Relaxed structures: Fd-3m CoCr2O4(110) on Pn-3m Cu2O(110)

1 cell of CoCr2O4(110) on 2 of Cu2O(110), with [1-10] along [1-10]; the film is strained by +2.1% and +2.1% in the plane and −1.5% along its normal. The learned potential PET-MAD placed the film on the substrate, for up to three pairs of terminations. DFT then relaxed up to 6 Å on each side of the interface, with the rest of the substrate held and the rest of the film rigid, and the same atoms of each slab alone.

The interface (14 Co, 28 Cr, 64 Cu and 88 O atoms), relaxed in r2SCAN+rVV10:
194
Lattice="0 5.996 0 -8.4796 0 0 0 0 57.6" pbc="T T F"
Cu -6.662 3.002 6.936
Cu -2.422 3.002 6.936
O -6.235 0.005 7.619
O -1.995 0.005 7.619
O -8.43 3.002 7.589
O -4.191 3.002 7.589
Cu -5.117 1.411 7.747
Cu -0.877 1.411 7.747
Cu -5.115 4.595 7.752
Cu -0.875 4.595 7.752
Cu -7.337 0.005 9.066
Cu -3.097 0.005 9.066
Cu -7.556 2.997 9.252
Cu -3.316 2.997 9.252
O -8.429 0.005 10.565
O -4.189 0.005 10.565
Cu -5.24 1.518 10.609
Cu -1 1.518 10.609
O -6.327 3.004 10.632
O -2.087 3.004 10.632
Cu -5.236 4.486 10.603
Cu -0.996 4.486 10.603
Cu -7.42 0 12.088
Cu -3.18 0 12.088
Cu -7.42 2.998 12.088
Cu -3.18 2.998 12.088
O -6.36 0 13.586
O -2.12 0 13.586
Cu -5.3 1.499 13.586
Cu -1.06 1.499 13.586
O -4.24 2.998 13.586
O 0 2.998 13.586
Cu -5.3 4.497 13.586
Cu -1.06 4.497 13.586
Cu -7.42 0 15.085
Cu -3.18 0 15.085
Cu -7.42 2.998 15.085
Cu -3.18 2.998 15.085
O -4.24 0 16.584
O 0 0 16.584
Cu -5.3 1.499 16.584
Cu -1.06 1.499 16.584
O -6.36 2.998 16.584
O -2.12 2.998 16.584
Cu -5.3 4.497 16.584
Cu -1.06 4.497 16.584
Cu -7.42 0 18.083
Cu -3.18 0 18.083
Cu -7.42 2.998 18.083
Cu -3.18 2.998 18.083
O -6.36 0 19.582
O -2.12 0 19.582
Cu -5.3 1.499 19.582
Cu -1.06 1.499 19.582
O -4.24 2.998 19.582
O 0 2.998 19.582
Cu -5.3 4.497 19.582
Cu -1.06 4.497 19.582
Cu -7.42 0 21.081
Cu -3.18 0 21.081
Cu -7.42 2.998 21.081
Cu -3.18 2.998 21.081
O -4.24 0 22.58
O 0 0 22.58
Cu -5.3 1.499 22.58
Cu -1.06 1.499 22.58
O -6.36 2.998 22.58
O -2.12 2.998 22.58
Cu -5.3 4.497 22.58
Cu -1.06 4.497 22.58
Cu -7.42 0 24.079
Cu -3.18 0 24.079
Cu -7.42 2.998 24.079
Cu -3.18 2.998 24.079
O -2.119 0.081 25.549
O -4.288 2.955 25.531
Cu -1.055 4.576 25.473
Cu -5.312 1.434 25.593
Cu -1.059 1.58 25.554
O -8.476 3.074 25.564
Cu -5.337 4.464 25.577
O -6.409 5.958 25.618
Cu -7.387 2.993 27.048
Cu -3.171 2.962 26.998
Cu -3.122 0.051 27.108
Cu -7.388 0.017 27.186
Cu -1.195 4.693 27.998
Cu -5 1.417 28.334
O -6.174 2.889 28.422
O -2.087 3.127 28.425
Cu -5.128 4.418 28.365
Cu -0.988 1.663 28.503
O -8.468 0.104 28.672
O -4.025 5.859 28.722
Cu -8.254 4.67 29.811
Cu -2.872 5.081 29.988
Cr -6.38 2.598 30.336
O -8.252 2.93 30.342
O -4.399 2.538 30.492
O -2.301 4.22 31.604
O -6.262 1.18 31.72
Co -1.111 2.571 31.656
Cr -4.195 1.114 31.751
O -2.297 1.059 31.805
O -6.195 3.902 31.794
Cr -4.211 3.95 31.805
Co -7.252 5.527 31.872
O -4.132 5.537 33.002
Cr -2.12 5.589 33.049
O -4.395 2.504 33.105
Cr -6.402 2.523 33.189
O -0.124 5.55 33.243
O -8.395 2.536 33.282
O -2.024 4.18 34.547
O -2.02 0.897 34.589
Cr -0.037 1.04 34.591
O -6.514 1.151 34.596
Co -3.123 2.537 34.616
O -6.511 3.909 34.595
Cr -0.038 4.037 34.578
Co -5.337 5.531 34.568
O -8.401 2.536 35.903
O -0.137 5.528 35.904
Cr -6.389 2.533 36.018
Cr -2.149 5.531 36.02
O -4.377 2.529 36.134
O -4.162 5.534 36.134
O -2.278 0.887 37.465
Cr -4.269 1.033 37.465
O -6.26 1.181 37.465
Co -1.123 2.523 37.465
O -6.28 3.906 37.465
Cr -4.269 4.031 37.465
O -2.258 4.157 37.465
Co -7.415 5.541 37.465
O -4.377 2.53 38.796
O -4.161 5.534 38.796
Cr -6.389 2.533 38.912
Cr -2.15 5.531 38.911
O -8.402 2.536 39.027
O -0.137 5.527 39.027
O -2.041 0.908 40.357
Cr -0.029 1.033 40.358
O -6.498 1.159 40.357
Co -3.175 2.543 40.358
O -6.518 3.885 40.357
Cr -0.03 4.031 40.358
O -2.021 4.179 40.358
Co -5.363 5.521 40.358
O -8.401 2.536 41.689
O -0.137 5.528 41.689
Cr -6.389 2.533 41.804
Cr -2.149 5.531 41.805
O -4.377 2.529 41.919
O -4.162 5.534 41.919
O -2.278 0.887 43.25
O -6.28 3.906 43.25
O -2.258 4.157 43.25
Cr -4.269 1.033 43.251
O -6.26 1.181 43.25
Co -1.123 2.523 43.25
Cr -4.269 4.031 43.25
Co -7.415 5.541 43.25
O -4.377 2.53 44.581
O -4.161 5.534 44.581
Cr -6.389 2.533 44.697
Cr -2.15 5.531 44.696
O -8.402 2.536 44.812
O -0.137 5.527 44.812
Cr -0.074 1.048 46.134
O -6.515 1.138 46.115
Co -3.079 2.533 46.082
O -6.513 3.925 46.117
Cr -0.073 4.018 46.134
O -2.029 0.872 46.153
O -2.03 4.197 46.156
Co -5.313 5.529 46.157
O -8.367 2.533 47.465
Cr -6.401 2.531 47.494
O -0.141 5.531 47.481
O -4.408 2.531 47.56
Cr -2.084 5.53 47.806
O -4.19 5.532 47.86
Co -7.182 5.527 48.679
O -6.188 1.111 48.947
Cr -4.152 1.178 48.919
Cr -4.152 3.886 48.917
O -6.184 3.951 48.946
O -2.308 1.005 49.009
O -2.31 4.059 49.009
Co -1.05 2.531 49.299
Cr -6.46 2.531 50.257
O -4.559 2.53 50.305
O -8.161 2.537 50.649

The strained slab of Fd-3m CoCr2O4(110) alone (14 Co, 28 Cr and 56 O atoms), relaxed in r2SCAN+rVV10:
98
Lattice="0 5.996 0 -8.4796 0 0 0 0 33.6" pbc="T T F"
O -8.306 2.566 6.684
Cr -6.585 2.561 6.881
O -4.495 2.56 6.915
Co -1.141 2.561 8.046
O -2.333 1.026 8.227
O -6.275 1.181 8.185
Cr -4.192 1.179 8.205
O -6.272 3.938 8.187
Cr -4.192 3.941 8.206
O -2.333 4.096 8.226
Co -7.222 5.557 8.474
O -4.173 5.558 9.406
O -4.43 2.559 9.545
Cr -2.16 5.559 9.476
Cr -6.425 2.558 9.643
O -8.41 2.559 9.717
O -0.175 5.559 9.696
O -2.047 0.922 11.027
Cr -0.07 1.066 11.032
O -6.532 1.175 11.034
O -6.532 3.944 11.031
Cr -0.07 4.053 11.031
O -2.047 4.198 11.024
Co -5.329 5.556 11.001
Co -3.142 2.561 11.057
O -8.422 2.563 12.347
O -0.159 5.554 12.348
Cr -6.411 2.56 12.462
Cr -2.17 5.558 12.463
O -4.398 2.556 12.578
O -4.183 5.561 12.578
O -2.3 0.914 13.909
Cr -4.291 1.06 13.909
O -6.282 1.208 13.909
Co -1.145 2.55 13.909
O -6.302 3.933 13.909
Cr -4.29 4.058 13.909
O -2.279 4.184 13.909
Co -7.436 5.568 13.909
O -4.398 2.557 15.24
O -4.183 5.561 15.24
Cr -6.41 2.56 15.356
Cr -2.171 5.558 15.355
O -8.423 2.563 15.471
O -0.158 5.554 15.47
O -2.062 0.935 16.801
Cr -0.051 1.06 16.802
O -6.519 1.186 16.801
Co -3.197 2.57 16.802
O -6.54 3.912 16.801
Cr -0.051 4.058 16.802
O -2.042 4.205 16.801
Co -5.384 5.548 16.802
O -8.422 2.563 18.133
O -0.159 5.554 18.133
Cr -6.411 2.56 18.247
Cr -2.17 5.558 18.249
O -4.398 2.556 18.363
O -4.183 5.561 18.363
O -2.3 0.914 19.694
Cr -4.291 1.06 19.695
O -6.282 1.208 19.694
Co -1.145 2.55 19.694
O -6.302 3.933 19.694
Cr -4.29 4.058 19.694
O -2.279 4.184 19.694
Co -7.436 5.568 19.694
O -4.398 2.557 21.025
O -4.183 5.561 21.025
Cr -6.41 2.56 21.141
Cr -2.171 5.558 21.14
O -8.423 2.563 21.256
O -0.158 5.554 21.256
Co -3.101 2.56 22.526
O -2.05 0.899 22.597
Cr -0.095 1.075 22.578
O -6.536 1.165 22.559
O -6.534 3.951 22.561
Cr -0.094 4.044 22.578
O -2.052 4.223 22.6
Co -5.335 5.556 22.6
O -8.388 2.56 23.909
Cr -6.422 2.558 23.938
O -0.162 5.558 23.925
O -4.43 2.558 24.004
Cr -2.106 5.557 24.25
O -4.211 5.558 24.304
Co -7.203 5.554 25.122
O -6.209 1.138 25.39
Cr -4.173 1.205 25.363
Cr -4.174 3.913 25.361
O -6.206 3.978 25.39
O -2.33 1.031 25.453
O -2.331 4.086 25.453
Co -1.071 2.558 25.743
Cr -6.481 2.558 26.701
O -4.58 2.557 26.749
O -8.182 2.564 27.093
